Relaxed structures: Fm-3m BaO(100) on F-43m InSb(110)

6 cells of BaO(100) on 3 of InSb(110), with [011] along [1-1-2]; the film is strained by +2.5% and −3.4% in the plane and +0.4% along its normal. The learned potential PET-MAD placed the film on the substrate, for up to three pairs of terminations. DFT then relaxed up to 6 Å on each side of the interface, with the rest of the substrate held and the rest of the film rigid, and the same atoms of each slab alone.

The strained slab of Fm-3m BaO(100) alone (42 Ba and 42 O atoms), relaxed in r2SCAN+rVV10:
84
Lattice="4.6157 6.5275 0 -9.2313 6.5275 0 0 0 30.24" pbc="T T F"
Ba 0.787 4.123 6.839
Ba -2.283 6.309 6.838
Ba 3.094 7.386 6.839
Ba -5.364 8.479 6.839
Ba 0.024 9.573 6.839
Ba -3.057 11.743 6.839
O -1.901 3.576 6.98
O -4.978 5.751 6.98
O 0.407 6.839 6.98
O -8.054 7.927 6.98
O -2.67 9.015 6.98
O -5.747 11.192 6.98
O 0.789 4.126 9.489
O -2.287 6.304 9.489
O 3.096 7.389 9.489
O -5.365 8.479 9.488
O 0.021 9.568 9.488
O -3.057 11.742 9.489
Ba -1.902 3.583 9.573
Ba -4.978 5.761 9.573
Ba 0.406 6.847 9.573
Ba -8.058 7.933 9.573
Ba -2.67 9.025 9.573
Ba -5.75 11.197 9.573
O -1.9 3.583 12.356
Ba 0.793 4.127 12.356
O -4.977 5.759 12.356
Ba -2.284 6.303 12.356
O 0.408 6.847 12.356
Ba 3.101 7.391 12.356
O -8.054 7.934 12.356
Ba -5.361 8.479 12.356
O -2.669 9.022 12.356
Ba 0.023 9.566 12.356
O -5.746 11.198 12.356
Ba -3.054 11.742 12.356
Ba -1.9 3.583 15.127
O 0.793 4.127 15.127
Ba -4.977 5.759 15.127
O -2.284 6.303 15.127
Ba 0.408 6.847 15.127
O 3.101 7.391 15.127
Ba -8.054 7.934 15.127
O -5.361 8.479 15.127
Ba -2.669 9.022 15.127
O 0.023 9.566 15.127
Ba -5.746 11.198 15.127
O -3.054 11.742 15.127
O -1.9 3.583 17.897
Ba 0.793 4.127 17.897
O -4.977 5.759 17.897
Ba -2.284 6.303 17.897
O 0.408 6.847 17.897
Ba 3.101 7.391 17.897
O -8.054 7.934 17.897
Ba -5.361 8.479 17.897
O -2.669 9.022 17.897
Ba 0.023 9.566 17.897
O -5.746 11.198 17.897
Ba -3.054 11.742 17.897
Ba -1.898 3.586 20.682
O 0.782 4.125 20.745
Ba -4.975 5.761 20.682
O -2.295 6.301 20.745
Ba 0.41 6.849 20.682
O 3.089 7.389 20.745
Ba -8.052 7.937 20.682
O -5.373 8.477 20.745
Ba -2.667 9.025 20.682
O 0.012 9.565 20.745
Ba -5.744 11.201 20.682
O -3.065 11.741 20.745
O -1.901 3.571 23.275
O -4.979 5.747 23.275
O 0.406 6.834 23.275
O -8.056 7.922 23.275
O -2.671 9.01 23.275
O -5.748 11.186 23.275
Ba 0.791 4.125 23.42
Ba -2.286 6.301 23.42
Ba 3.099 7.389 23.42
Ba -5.363 8.477 23.42
Ba 0.022 9.565 23.42
Ba -3.055 11.741 23.42
